Relaxed structures from a DFT study of Ti on N's site in free-standing monolayer h-BN

They can include metastable forms and reference structures, such as a clean host or a free molecule. Learned potentials proposed many of the starting structures, and made any amorphous part.

A slab (B81N80Ti, charge +2, net moment 1 μB), relaxed in HSE06:
162
Lattice="22.4557 0 0 -11.2278 19.4472 0 0 0 16" pbc="T T F"
N 3.748 7.931 7.047
B 5 8.652 7.039
N 2.494 10.086 7.044
N 4.992 10.086 7.026
N 7.488 10.083 7.044
B 3.743 10.807 7.03
B 6.24 10.802 7.029
N 3.74 12.245 7.033
N 6.236 12.242 7.027
B 4.987 12.961 7.031
B 7.482 12.953 7.04
N 4.986 14.404 7.044
N 7.48 14.397 7.048
N 2.506 5.779 7.093
N 4.998 5.769 7.104
N 7.492 5.765 7.123
N 9.986 5.763 7.149
B 1.255 6.502 7.111
B 3.762 6.504 7.076
B 6.253 6.492 7.09
B 8.743 6.486 7.119
N 1.248 7.926 7.084
N 6.243 7.926 7.056
N 8.738 7.923 7.091
N 11.233 7.921 7.14
B 7.494 8.645 7.061
B 9.987 8.64 7.105
B -0.002 8.651 7.116
B 2.5 8.654 7.052
N -0.003 10.084 7.101
N 9.983 10.081 7.092
B -1.252 10.808 7.131
B 1.245 10.809 7.069
B 8.736 10.797 7.062
B 11.23 10.795 7.12
N -1.253 12.246 7.13
N 1.243 12.246 7.072
N 8.733 12.24 7.058
N 11.228 12.239 7.125
B 9.979 12.949 7.092
B -0.006 12.968 7.105
B 2.491 12.966 7.056
N -0.007 14.408 7.119
N 2.49 14.407 7.072
N 9.978 14.398 7.105
B 1.241 15.127 7.105
B 3.736 15.124 7.069
B 6.23 15.115 7.052
B 8.723 15.099 7.076
N 8.722 16.549 7.092
N 1.242 16.569 7.13
N 3.739 16.567 7.101
N 6.233 16.563 7.083
B 9.957 17.234 7.146
B 2.488 17.288 7.13
B 4.98 17.283 7.115
B 7.469 17.269 7.108
B 9.979 0.004 7.201
B 12.472 0.003 7.181
B 14.962 0.001 7.185
N 7.482 1.447 7.24
N 9.98 1.444 7.203
N 12.478 1.442 7.198
N 14.977 1.441 7.221
B 8.74 2.168 7.208
B 11.231 2.164 7.197
B 13.723 2.163 7.213
N 1.261 3.644 7.2
N 3.749 3.613 7.233
N 6.242 3.608 7.205
N 8.737 3.605 7.184
N 11.232 3.603 7.191
N 13.729 3.601 7.222
B 5.014 4.341 7.175
B 7.5 4.331 7.168
B 9.989 4.326 7.173
B 12.48 4.323 7.199
B 14.972 4.322 7.243
B 2.532 4.367 7.152
N 0.002 5.767 7.188
N 12.481 5.761 7.189
N 14.977 5.759 7.235
B -1.254 6.496 7.213
B 11.234 6.482 7.158
B 13.726 6.481 7.203
B 16.218 6.481 7.244
N -3.739 7.915 7.223
N -1.248 7.922 7.171
N 13.727 7.92 7.189
N 16.222 7.918 7.223
B -2.5 8.647 7.186
B 12.479 8.639 7.158
B 14.972 8.639 7.201
B 17.465 8.641 7.215
N -4.991 10.08 7.2
N -2.498 10.083 7.166
N 12.478 10.08 7.151
N 14.972 10.08 7.193
B -3.747 10.805 7.182
B 13.724 10.796 7.175
B 16.217 10.8 7.198
N -6.242 12.244 7.204
N -3.748 12.246 7.182
N 13.722 12.241 7.186
B 12.474 12.95 7.169
B -4.995 12.964 7.202
B -2.501 12.967 7.161
B 14.968 12.957 7.209
N -7.494 14.408 7.24
N -5 14.41 7.221
N -2.504 14.41 7.173
N 12.471 14.401 7.204
B -6.243 15.121 7.25
B -3.749 15.127 7.208
B -1.254 15.128 7.154
B 11.222 15.099 7.174
N -3.755 16.573 7.228
N -1.256 16.571 7.173
N 11.219 16.56 7.227
B -2.499 17.29 7.208
B -0.005 17.289 7.161
N -2.503 18.733 7.221
N -0.004 18.73 7.181
N 2.493 18.729 7.165
N 4.988 18.727 7.17
N 7.477 18.721 7.185
N 9.946 18.696 7.188
B 6.219 19.445 7.211
B 4.999 0.01 7.327
B 7.488 0.007 7.25
N 17.479 1.437 7.276
N 4.983 1.452 7.33
B 6.252 2.175 7.255
B 16.216 2.162 7.257
B 18.709 2.161 7.336
N 16.227 3.598 7.274
N 18.73 3.59 7.345
B -2.496 4.319 7.337
B 17.464 4.322 7.297
B 0.002 4.36 7.259
N -2.484 5.748 7.277
N 17.473 5.755 7.275
B -3.743 6.481 7.258
B 13.717 15.11 7.253
N -8.749 16.572 7.326
N -6.253 16.574 7.285
B 12.459 17.249 7.347
B -7.49 17.277 7.324
B -4.994 17.289 7.267
N -5.003 18.736 7.287
B 8.694 19.425 7.252
N 19.996 1.421 7.388
B 3.776 2.195 7.357
B 1.288 2.284 7.411
N -1.211 3.572 7.39
N -7.504 18.739 7.358
B -8.719 19.443 7.411
B 11.135 19.364 7.378
N 2.47 1.463 7.507
B 21.191 2.163 7.47
N -10.016 18.75 7.489
Ti 0.741 1.005 8.974

A slab (B81N80Ti, charge +1, net moment 4 μB), relaxed in HSE06:
162
Lattice="22.4557 0 0 -11.2278 19.4472 0 0 0 16" pbc="T T F"
B 7.491 -0.001 6.908
B 9.985 -0.001 6.884
B 12.479 -0.001 6.894
B 14.973 -0.001 6.929
N 7.487 1.439 6.907
N 9.984 1.439 6.886
N 12.481 1.439 6.902
N 14.978 1.439 6.945
B 6.246 2.161 6.932
B 8.739 2.16 6.891
B 11.233 2.16 6.892
B 13.727 2.16 6.924
N 6.241 3.599 6.919
N 8.737 3.599 6.886
N 11.233 3.599 6.893
N 13.729 3.599 6.928
B 5.001 4.323 6.939
B 7.493 4.321 6.892
B 9.986 4.32 6.884
B 12.48 4.32 6.906
N 4.994 5.758 6.907
N 7.49 5.759 6.879
N 9.985 5.76 6.878
N 12.481 5.76 6.902
N 14.976 5.759 6.945
B 3.751 6.482 6.913
B 6.246 6.482 6.881
B 8.739 6.481 6.871
B 11.233 6.48 6.885
B 13.727 6.48 6.916
N 1.252 7.917 6.924
N 3.747 7.918 6.888
N 6.242 7.919 6.866
N 8.738 7.92 6.864
N 11.233 7.92 6.879
N 13.728 7.92 6.906
N 16.223 7.919 6.935
B -4.987 8.64 6.933
B -2.493 8.641 6.94
B 0.004 8.642 6.925
B 2.501 8.642 6.894
B 4.997 8.641 6.869
B 7.492 8.641 6.86
B 9.986 8.64 6.868
B 12.48 8.64 6.888
B 14.974 8.64 6.913
N -4.986 10.079 6.912
N -2.491 10.079 6.912
N 0.004 10.078 6.898
N 2.5 10.079 6.876
N 4.995 10.08 6.86
N 7.49 10.081 6.856
N 9.985 10.081 6.866
N 12.48 10.081 6.884
N 14.975 10.08 6.901
B -6.234 10.8 6.902
B -3.739 10.801 6.904
B -1.244 10.801 6.896
B 1.252 10.801 6.88
B 3.748 10.801 6.864
B 6.243 10.801 6.857
B 8.738 10.8 6.861
B 11.233 10.799 6.877
B 13.727 10.8 6.892
N -6.235 12.242 6.897
N -3.739 12.241 6.891
N -1.244 12.241 6.881
N 1.252 12.241 6.87
N 3.748 12.241 6.861
N 6.243 12.242 6.86
N 8.738 12.242 6.869
N 11.233 12.242 6.886
N 13.727 12.242 6.896
B -7.482 12.96 6.901
B -4.987 12.961 6.893
B -2.491 12.962 6.882
B 0.004 12.962 6.872
B 2.5 12.962 6.865
B 4.995 12.961 6.863
B 7.49 12.96 6.87
B 9.985 12.959 6.886
B 12.48 12.959 6.901
N -7.484 14.405 6.917
N -4.988 14.404 6.896
N -2.492 14.403 6.878
N 0.004 14.403 6.869
N 2.5 14.403 6.867
N 4.996 14.404 6.873
N 7.492 14.404 6.888
N 9.986 14.404 6.913
N 12.479 14.404 6.93
B -8.729 15.119 6.943
B -6.234 15.121 6.916
B -3.739 15.123 6.889
B -1.244 15.123 6.873
B 1.252 15.123 6.869
B 3.747 15.123 6.876
B 6.242 15.121 6.89
B 8.737 15.118 6.915
B 11.232 15.116 6.948
N -6.238 16.566 6.939
N -3.741 16.565 6.895
N -1.244 16.565 6.875
N 1.253 16.565 6.875
N 3.749 16.565 6.891
N 6.245 16.565 6.918
B -4.986 17.284 6.922
B -2.491 17.284 6.885
B 0.004 17.285 6.876
B 2.499 17.284 6.888
B 4.993 17.283 6.916
N -4.99 18.727 6.934
N -2.493 18.726 6.889
N 0.004 18.726 6.882
N 2.501 18.726 6.902
N 4.998 18.726 6.944
B 4.999 -0.002 6.981
N 4.99 1.44 6.982
N 17.476 1.438 7.022
B 3.757 2.165 7.042
B 16.22 2.16 6.985
N 3.745 3.598 7.005
N 16.225 3.598 6.991
B 2.51 4.326 7.019
B 14.973 4.321 6.953
B 17.465 4.322 7.024
N -2.488 5.753 7.033
N 0.005 5.756 7.023
N 2.498 5.756 6.958
N 17.472 5.757 6.996
B -3.741 6.481 6.993
B -1.246 6.484 7.003
B 1.255 6.484 6.965
B 16.22 6.481 6.957
N -3.737 7.917 6.956
N -1.243 7.917 6.955
N -8.733 16.568 6.993
N 8.74 16.567 6.957
N 11.232 16.566 7.014
B -7.48 17.28 6.987
B 7.487 17.279 6.96
B 9.984 17.272 7.021
N -7.486 18.727 7.03
N 7.492 18.725 7.013
B 6.237 19.445 6.993
B 18.71 2.162 7.093
N 1.247 3.596 7.128
N 18.722 3.596 7.089
B -2.497 4.323 7.1
B 0.006 4.335 7.116
B 12.479 17.273 7.053
N 9.984 18.731 7.126
B -8.717 19.439 7.128
B 8.723 19.435 7.108
N 2.492 1.437 7.167
N 19.976 1.431 7.184
N -1.231 3.591 7.195
N -9.98 18.734 7.177
B 1.297 2.191 7.326
B 11.224 19.392 7.328
B 21.172 2.179 7.365
Ti 0.038 1.423 9.144

A slab (B81N80Ti, net moment 1 μB), relaxed in HSE06:
162
Lattice="22.4557 0 0 -11.2278 19.4472 0 0 0 16" pbc="T T F"
N 3.746 7.933 6.924
B 2.495 8.65 6.933
B 4.994 8.648 6.924
N 2.493 10.09 6.93
N 4.991 10.087 6.909
N 7.488 10.082 6.941
B 3.741 10.807 6.916
B 6.239 10.803 6.917
N 3.738 12.247 6.923
N 6.235 12.242 6.911
B 4.987 12.964 6.918
B 7.483 12.959 6.928
N 4.984 14.404 6.932
N 7.478 14.397 6.928
B 6.232 15.122 6.937
N 2.504 5.785 6.973
N 4.993 5.766 7.006
B 1.249 6.493 7.003
B 3.75 6.495 6.96
B 6.241 6.484 6.999
N 1.247 7.932 6.968
N 6.241 7.924 6.952
N 8.738 7.921 7.012
B -0.002 8.648 7.02
B 7.49 8.642 6.966
B 9.986 8.64 7.035
N -0.004 10.088 7.011
N 9.985 10.081 7.013
B 1.244 10.808 6.97
B 8.736 10.801 6.967
N 1.242 12.249 6.982
N 8.734 12.241 6.955
B -0.006 12.969 7.034
B 2.49 12.968 6.959
B 9.981 12.961 7.003
N 2.488 14.408 6.983
N 9.978 14.401 7.011
B 1.241 15.129 7.035
B 3.737 15.126 6.972
B 8.725 15.113 6.965
N 8.717 16.547 6.977
N 3.736 16.567 7.013
N 6.229 16.562 6.972
B 4.985 17.285 7.023
B 7.476 17.279 7.006
B 12.474 0.001 7.14
B 14.972 -0.001 7.13
N 6.236 3.605 7.146
N 8.734 3.602 7.139
B 4.99 4.327 7.105
B 7.486 4.323 7.11
B 9.985 4.32 7.131
B 2.505 4.354 7.083
N 0.001 5.776 7.099
N 7.489 5.762 7.05
N 9.986 5.76 7.098
B -1.243 6.485 7.143
B 8.738 6.481 7.052
B 11.236 6.479 7.113
N -1.247 7.925 7.092
N 11.234 7.919 7.086
B -2.493 8.642 7.129
B 12.483 8.638 7.113
N -2.497 10.085 7.109
N 12.48 10.08 7.1
B -3.744 10.805 7.14
B -1.251 10.807 7.061
B 11.232 10.801 7.054
B 13.726 10.801 7.133
N -3.747 12.247 7.143
N -1.253 12.248 7.068
N 11.229 12.242 7.054
N 13.723 12.243 7.142
B -2.501 12.969 7.116
B 12.475 12.964 7.113
N -2.503 14.41 7.136
N -0.007 14.409 7.057
N 12.471 14.405 7.15
B -1.255 15.13 7.11
B 11.223 15.124 7.11
N -1.256 16.571 7.136
N 1.241 16.569 7.069
B -0.006 17.289 7.116
B 2.49 17.288 7.063
B 9.957 17.262 7.086
N -0.005 18.73 7.144
N 2.493 18.728 7.11
N 4.988 18.725 7.095
N 7.473 18.718 7.102
B 6.237 19.442 7.146
B 7.474 0.005 7.226
B 9.975 0.002 7.171
N 7.476 1.445 7.206
N 9.978 1.443 7.172
N 12.481 1.441 7.166
N 14.985 1.438 7.185
N 17.496 1.433 7.24
B 6.227 2.166 7.211
B 8.729 2.162 7.173
B 11.231 2.16 7.166
B 13.735 2.157 7.184
B 16.243 2.152 7.23
N 3.741 3.612 7.176
N 11.234 3.6 7.159
N 13.735 3.597 7.199
N 1.263 3.669 7.176
B 0.012 4.344 7.222
B 12.485 4.317 7.171
B 14.988 4.313 7.226
N -2.473 5.739 7.239
N 12.484 5.758 7.156
N 14.984 5.754 7.217
B -3.723 6.465 7.229
B 13.734 6.476 7.176
B 16.234 6.471 7.226
N -3.733 7.911 7.183
N 13.731 7.917 7.157
N 16.228 7.914 7.199
B -4.981 8.635 7.183
B 14.979 8.637 7.171
N -4.988 10.079 7.166
N 14.974 10.079 7.159
B -6.236 10.802 7.166
N -6.241 12.245 7.173
B -7.489 12.968 7.175
B -4.995 12.968 7.172
N -7.494 14.411 7.208
N -4.999 14.411 7.196
B -6.247 15.133 7.227
B -3.751 15.131 7.182
B 13.712 15.133 7.214
N -3.754 16.572 7.208
N 11.218 16.563 7.18
B -2.504 17.291 7.181
N -2.504 18.732 7.195
N 9.928 18.68 7.176
B 8.718 19.426 7.223
B 4.971 0.008 7.313
N 4.972 1.45 7.286
B 18.763 2.141 7.326
B 3.724 2.176 7.317
N 16.239 3.592 7.261
N 18.746 3.582 7.344
B -2.453 4.287 7.326
B 17.493 4.306 7.29
N 17.484 5.748 7.26
N -8.751 16.578 7.289
N -6.252 16.575 7.271
B -7.501 17.299 7.314
B -5.003 17.294 7.253
B 12.453 17.296 7.32
N -5.005 18.735 7.27
B 2.463 0.019 7.421
N 20.024 1.415 7.395
N -1.194 3.558 7.395
N -7.508 18.74 7.366
N 2.458 1.464 7.482
N -10.019 18.749 7.484
B -1.128 2.09 7.569
B 1.25 2.331 7.658
B 11.08 19.362 7.656
Ti 0.628 1.076 9.091

A slab (B81N80Ti, charge +2, net moment 3 μB), relaxed in rev-vdW-DF2:
162
Lattice="22.5838 0 0 -11.2919 19.5581 0 0 0 16" pbc="T T F"
N 1.25 3.644 7.079
B 2.534 4.379 7.08
B 5.037 4.361 7.144
N 2.513 5.803 7.06
N 5.022 5.798 7.096
N 7.531 5.797 7.147
B 1.259 6.536 7.09
B 3.778 6.535 7.07
B 6.285 6.527 7.11
N 1.254 7.969 7.1
N 3.767 7.971 7.071
N 6.277 7.969 7.096
N 8.786 7.968 7.141
B 2.513 8.701 7.087
B 5.026 8.698 7.082
B 7.534 8.693 7.112
N 2.509 10.142 7.106
N 5.02 10.142 7.087
N 7.53 10.14 7.103
N 10.039 10.139 7.142
B 1.254 10.869 7.144
B 3.766 10.868 7.099
B 6.276 10.864 7.09
B 8.785 10.86 7.113
N 3.763 12.315 7.114
N 6.273 12.313 7.088
N 8.783 12.311 7.098
N 11.292 12.311 7.149
B 2.508 13.04 7.146
B 5.017 13.036 7.1
B 7.527 13.029 7.083
B 10.037 13.025 7.112
N 5.018 14.488 7.108
N 7.527 14.483 7.073
N 10.037 14.483 7.098
B 3.76 15.211 7.145
B 6.268 15.204 7.088
B 8.776 15.192 7.072
B 11.288 15.188 7.145
N 6.273 16.661 7.102
N 8.778 16.654 7.062
B 10.022 17.347 7.081
B 7.515 17.373 7.091
N 10.016 18.827 7.079
B 15.05 0.002 7.233
B 17.551 0 7.212
B 6.286 2.184 7.236
B 8.789 2.179 7.239
B 1.298 2.263 7.23
N 3.763 3.627 7.162
N 6.274 3.626 7.19
N 8.784 3.625 7.213
N 11.295 3.623 7.243
B 10.044 4.35 7.217
B -0.005 4.38 7.186
B 7.54 4.354 7.181
N -0.001 5.797 7.152
N 10.04 5.795 7.196
N 12.55 5.794 7.242
B -1.262 6.532 7.21
B 8.791 6.522 7.16
B 11.296 6.52 7.21
N -1.256 7.966 7.198
N 11.295 7.967 7.193
N 13.803 7.966 7.242
B -2.514 8.697 7.232
B -0.002 8.7 7.152
B 10.042 8.69 7.158
B 12.548 8.689 7.21
N -2.511 10.14 7.233
N -0.002 10.14 7.167
N 12.548 10.138 7.197
N 15.056 10.138 7.244
B -1.258 10.868 7.208
B 11.293 10.857 7.161
B 13.801 10.858 7.218
N -1.258 12.315 7.223
N 1.253 12.315 7.165
N 13.8 12.311 7.215
B -2.512 13.039 7.249
B -0.002 13.04 7.203
B 12.546 13.025 7.183
B 15.054 13.03 7.24
N -0.003 14.489 7.222
N 2.508 14.489 7.166
N 12.543 14.485 7.191
B -1.257 15.213 7.249
B 1.252 15.213 7.204
B 13.798 15.195 7.237
N 1.253 16.663 7.223
N 3.764 16.663 7.169
N 11.287 16.659 7.163
B -0.002 17.387 7.249
B 2.506 17.386 7.209
B 5.011 17.383 7.154
N 2.51 18.836 7.234
N 5.019 18.836 7.2
N 7.525 18.834 7.153
B 8.751 19.546 7.186
B 11.236 19.475 7.231
B 5.031 0.004 7.286
B 7.534 0.005 7.273
B 10.039 0.004 7.263
B 12.545 0.003 7.252
N 17.579 1.448 7.275
N 20.109 1.434 7.345
N 2.479 1.454 7.332
N 5.01 1.456 7.277
N 7.525 1.454 7.252
N 10.037 1.452 7.255
N 12.549 1.451 7.26
N 15.062 1.45 7.262
B 3.793 2.2 7.263
B 11.295 2.177 7.253
B 13.801 2.176 7.266
B 16.308 2.176 7.279
B 18.815 2.177 7.319
N -1.225 3.599 7.345
N 13.805 3.622 7.271
N 16.318 3.62 7.299
N 18.833 3.614 7.338
B 12.549 4.348 7.252
B 15.055 4.348 7.284
B 17.561 4.349 7.312
B 20.069 4.349 7.319
N -2.502 5.784 7.274
N 15.06 5.793 7.28
N 17.57 5.79 7.299
B 13.802 6.519 7.255
B 16.308 6.52 7.284
B 18.816 6.52 7.279
N -3.762 7.962 7.262
N 16.312 7.964 7.271
B 15.055 8.69 7.253
B 17.563 8.691 7.265
N -5.019 10.138 7.26
B -3.767 10.866 7.252
B 16.309 10.861 7.254
N -6.276 12.313 7.256
N -3.768 12.314 7.258
B -5.021 13.035 7.264
N -7.534 14.488 7.253
N -5.025 14.489 7.275
N -2.514 14.49 7.261
B -6.275 15.204 7.273
B -3.766 15.211 7.274
N -8.793 16.665 7.278
N -6.283 16.664 7.287
N -3.771 16.665 7.282
N -1.259 16.664 7.261
B 12.538 17.347 7.264
B -7.526 17.372 7.287
B -5.017 17.384 7.286
B -2.51 17.387 7.274
N -7.536 18.839 7.29
N -5.026 18.84 7.287
N -2.514 18.838 7.274
N -0.002 18.837 7.258
N -10.057 18.858 7.332
B -8.761 19.546 7.273
B 21.305 2.187 7.441
Ti 0.79 0.993 8.94

A slab (B81N80Ti, charge +1, net moment 2 μB), relaxed in rev-vdW-DF2:
162
Lattice="22.5838 0 0 -11.2919 19.5581 0 0 0 16" pbc="T T F"
N 5.02 10.144 7.028
N 7.531 10.14 7.035
B 3.764 10.869 7.039
B 6.276 10.865 7.016
B 8.786 10.86 7.042
N 3.761 12.317 7.034
N 6.272 12.312 6.997
N 8.784 12.31 7.016
B 5.015 13.038 7.01
B 7.526 13.03 6.993
B 10.038 13.029 7.046
N 5.014 14.487 7.015
N 7.523 14.48 6.983
N 10.036 14.481 7.039
B 6.267 15.206 7.001
B 8.775 15.193 7.001
N 8.771 16.644 7.004
N 6.268 16.658 7.03
B 7.517 17.375 7.043
N 2.52 5.815 7.107
N 5.024 5.8 7.137
B 1.259 6.534 7.134
B 3.777 6.537 7.098
B 6.283 6.525 7.125
N 1.255 7.975 7.112
N 3.769 7.977 7.067
N 6.278 7.97 7.075
N 8.788 7.967 7.112
B 2.512 8.701 7.075
B 5.026 8.699 7.053
B 7.535 8.693 7.071
B 10.044 8.689 7.119
N -0.003 10.144 7.149
N 2.508 10.146 7.066
N 10.041 10.138 7.085
B 1.252 10.87 7.104
B 11.296 10.859 7.113
N 1.25 12.318 7.109
N 11.294 12.31 7.099
B 2.505 13.041 7.074
N 2.504 14.49 7.09
B 1.249 15.215 7.147
B 3.758 15.212 7.063
B 11.288 15.197 7.127
N 3.76 16.662 7.099
B 10.017 17.349 7.071
B 5.012 17.384 7.094
N 7.52 18.829 7.144
N 9.998 18.798 7.125
B 12.545 0.002 7.241
B 15.054 0 7.211
N 1.269 3.676 7.204
B 10.044 4.348 7.24
B 2.533 4.384 7.167
B 5.03 4.359 7.223
B 7.536 4.352 7.233
N 0.002 5.805 7.22
N 7.533 5.797 7.171
N 10.043 5.794 7.201
N 12.554 5.792 7.242
B 8.791 6.52 7.16
B 11.299 6.517 7.202
N -1.254 7.969 7.223
N 11.298 7.965 7.167
N 13.808 7.963 7.23
B -2.51 8.694 7.247
B -0.002 8.699 7.159
B 12.552 8.688 7.185
B 15.061 8.687 7.247
N -2.511 10.141 7.23
N 12.55 10.137 7.162
N 15.059 10.137 7.232
B -6.273 10.862 7.249
B -3.766 10.866 7.249
B -1.258 10.869 7.191
B 13.804 10.86 7.196
N -1.26 12.318 7.195
N 13.801 12.312 7.198
B -2.515 13.042 7.234
B -0.005 13.043 7.159
B 12.546 13.03 7.157
B 15.053 13.036 7.242
N -0.007 14.492 7.178
N 12.543 14.485 7.185
B -1.261 15.216 7.23
N 1.249 16.664 7.177
N 11.284 16.656 7.178
B -0.006 17.388 7.23
B 2.504 17.387 7.159
N 2.508 18.835 7.203
N 5.018 18.833 7.166
B 8.759 19.541 7.232
B 6.266 19.555 7.205
B 7.523 0.006 7.348
B 10.034 0.003 7.289
N 12.551 1.45 7.264
N 15.067 1.448 7.262
N 17.588 1.443 7.299
N 7.521 1.455 7.331
N 10.036 1.452 7.289
B 6.275 2.183 7.334
B 8.784 2.178 7.294
B 11.295 2.174 7.272
B 13.808 2.172 7.27
B 16.323 2.169 7.298
N 3.766 3.633 7.272
N 6.274 3.628 7.271
N 8.785 3.624 7.259
N 11.297 3.622 7.261
N 13.811 3.62 7.282
N 16.326 3.615 7.331
B 12.554 4.345 7.261
B 15.066 4.342 7.302
B 0.004 4.375 7.296
N -2.493 5.776 7.336
N 15.066 5.789 7.293
N 17.578 5.784 7.34
B -3.754 6.509 7.322
B -1.255 6.527 7.263
B 13.809 6.515 7.254
B 16.319 6.513 7.305
N -3.757 7.958 7.286
N 16.317 7.961 7.28
B -5.014 8.687 7.276
N -5.017 10.137 7.261
N -6.277 12.314 7.256
N -3.769 12.317 7.253
B -5.023 13.04 7.269
N -7.537 14.491 7.276
N -5.028 14.493 7.296
N -2.518 14.492 7.254
B -6.282 15.213 7.313
B -3.771 15.216 7.293
B 13.793 15.206 7.265
N -8.8 16.667 7.344
N -3.776 16.668 7.322
N -1.263 16.666 7.256
B -2.516 17.389 7.301
B 12.526 17.367 7.343
N -2.518 18.839 7.318
N -0.004 18.837 7.255
B 5.011 0.009 7.415
N 20.125 1.425 7.435
N 5.005 1.46 7.403
B 3.77 2.199 7.412
B 18.845 2.162 7.381
N 18.845 3.606 7.411
B -2.488 4.327 7.403
B 17.579 4.338 7.362
N -6.29 16.669 7.361
B -7.541 17.386 7.387
B -5.028 17.39 7.36
N -7.552 18.846 7.438
N -5.034 18.843 7.384
B 2.496 0.006 7.468
N 2.476 1.472 7.546
B 1.26 2.31 7.532
N -1.211 3.585 7.464
N -10.078 18.848 7.502
B 11.173 19.483 7.475
B -1.198 2.135 7.617
Ti 0.645 1.041 9.017

A slab (B81N80Ti, net moment 1 μB), relaxed in rev-vdW-DF2:
162
Lattice="22.5838 0 0 -11.2919 19.5581 0 0 0 16" pbc="T T F"
B 10.036 0 6.811
B 12.548 0 6.809
N 10.036 1.449 6.813
N 12.547 1.449 6.813
B 8.781 2.173 6.838
B 11.292 2.173 6.806
B 13.803 2.173 6.838
N 8.781 3.621 6.83
N 11.292 3.622 6.801
N 13.802 3.622 6.832
B 10.036 4.346 6.805
B 12.547 4.346 6.806
N 7.527 5.794 6.837
N 10.037 5.795 6.793
N 12.547 5.795 6.796
N 15.057 5.794 6.844
B 8.781 6.519 6.803
B 11.292 6.519 6.786
B 13.802 6.519 6.809
N 6.272 7.967 6.821
N 8.782 7.968 6.789
N 11.292 7.968 6.78
N 13.802 7.968 6.797
N 16.311 7.967 6.833
B -5.017 8.691 6.84
B 5.017 8.691 6.827
B 7.527 8.692 6.796
B 10.037 8.693 6.782
B 12.547 8.693 6.787
B 15.057 8.692 6.807
N -5.018 10.14 6.814
N -2.509 10.139 6.827
N 0 10.139 6.831
N 2.509 10.139 6.817
N 5.018 10.14 6.8
N 7.528 10.141 6.789
N 10.037 10.142 6.789
N 12.547 10.142 6.794
N 15.056 10.141 6.802
B -6.273 10.866 6.808
B -3.763 10.865 6.811
B -1.254 10.864 6.814
B 1.254 10.864 6.809
B 3.763 10.865 6.798
B 6.273 10.866 6.793
B 8.782 10.867 6.796
B 11.292 10.867 6.803
B 13.801 10.867 6.806
N -6.274 12.315 6.815
N -3.764 12.314 6.799
N -1.255 12.313 6.788
N 1.255 12.313 6.783
N 3.764 12.314 6.786
N 6.274 12.315 6.8
N 8.783 12.316 6.821
N 11.292 12.316 6.838
N 13.801 12.316 6.831
B -7.528 13.04 6.84
B -5.019 13.04 6.813
B -2.51 13.039 6.791
B 0 13.038 6.78
B 2.51 13.039 6.781
B 5.019 13.04 6.798
B 7.528 13.041 6.827
N -5.02 14.489 6.831
N -2.51 14.488 6.792
N 0 14.487 6.774
N 2.51 14.488 6.783
N 5.02 14.489 6.817
B -3.765 15.213 6.819
B -1.255 15.212 6.784
B 1.255 15.212 6.779
B 3.765 15.213 6.808
N -3.766 16.662 6.84
N -1.255 16.661 6.791
N 1.255 16.661 6.787
N 3.766 16.662 6.83
B -2.511 17.386 6.819
B 0 17.385 6.79
B 2.511 17.386 6.812
N -2.511 18.834 6.83
N 0 18.834 6.797
N 2.511 18.834 6.825
B 7.525 0 6.876
B 15.059 0 6.872
N 7.526 1.449 6.88
N 15.058 1.449 6.878
B 6.271 2.173 6.94
B 16.312 2.173 6.94
N 6.272 3.622 6.926
N 16.312 3.622 6.929
B 7.526 4.345 6.861
B 15.058 4.345 6.865
N 5.018 5.794 6.921
N 17.566 5.794 6.93
B -3.763 6.518 6.941
B 3.763 6.518 6.932
B 6.271 6.518 6.856
B 16.312 6.518 6.866
N -3.763 7.966 6.88
N -1.254 7.965 6.919
N 1.254 7.965 6.915
N 3.763 7.966 6.869
B -2.508 8.69 6.873
B 0 8.69 6.888
B 2.508 8.69 6.865
B 10.037 13.041 6.857
B 12.546 13.041 6.862
N -7.529 14.489 6.881
N 7.529 14.489 6.869
N 10.038 14.489 6.922
N 12.546 14.489 6.927
B -8.783 15.214 6.941
B -6.275 15.214 6.877
B 6.275 15.214 6.864
B 8.783 15.214 6.932
N -6.276 16.663 6.926
N 6.276 16.663 6.915
B -5.021 17.386 6.897
B 5.021 17.386 6.887
N -5.022 18.835 6.925
N 5.022 18.835 6.918
B 5.016 0.001 7.017
B 17.568 0.001 7.012
N 5.019 1.449 7.025
N 17.565 1.449 7.024
B 5.017 4.345 6.982
B 17.567 4.345 6.987
N -2.51 5.795 7.024
N 2.51 5.795 7.018
B -1.254 6.517 7.013
B 1.254 6.517 7.01
B 11.292 15.214 6.982
N -8.783 16.66 7.026
N 8.783 16.661 7.019
B -7.53 17.387 7.018
B 7.53 17.387 7.009
N 3.767 3.624 7.109
N 18.817 3.624 7.112
B -2.511 4.349 7.15
B 2.511 4.349 7.147
N 0 5.792 7.095
N 11.292 16.657 7.109
B 10.035 17.382 7.147
N -7.531 18.835 7.1
N 7.531 18.835 7.094
B 3.767 2.173 7.15
B 18.817 2.173 7.15
B -10.035 17.382 7.15
B 0 4.351 7.283
B -8.779 19.556 7.286
B 8.778 19.556 7.283
N 2.525 1.451 7.356
N 20.059 1.451 7.354
N -1.264 3.634 7.354
N 1.264 3.634 7.353
N -10.032 18.819 7.355
N 10.031 18.819 7.353
B 1.317 2.21 7.693
B 21.267 2.209 7.691
B 11.291 19.486 7.691
Ti -0.001 1.448 9.226
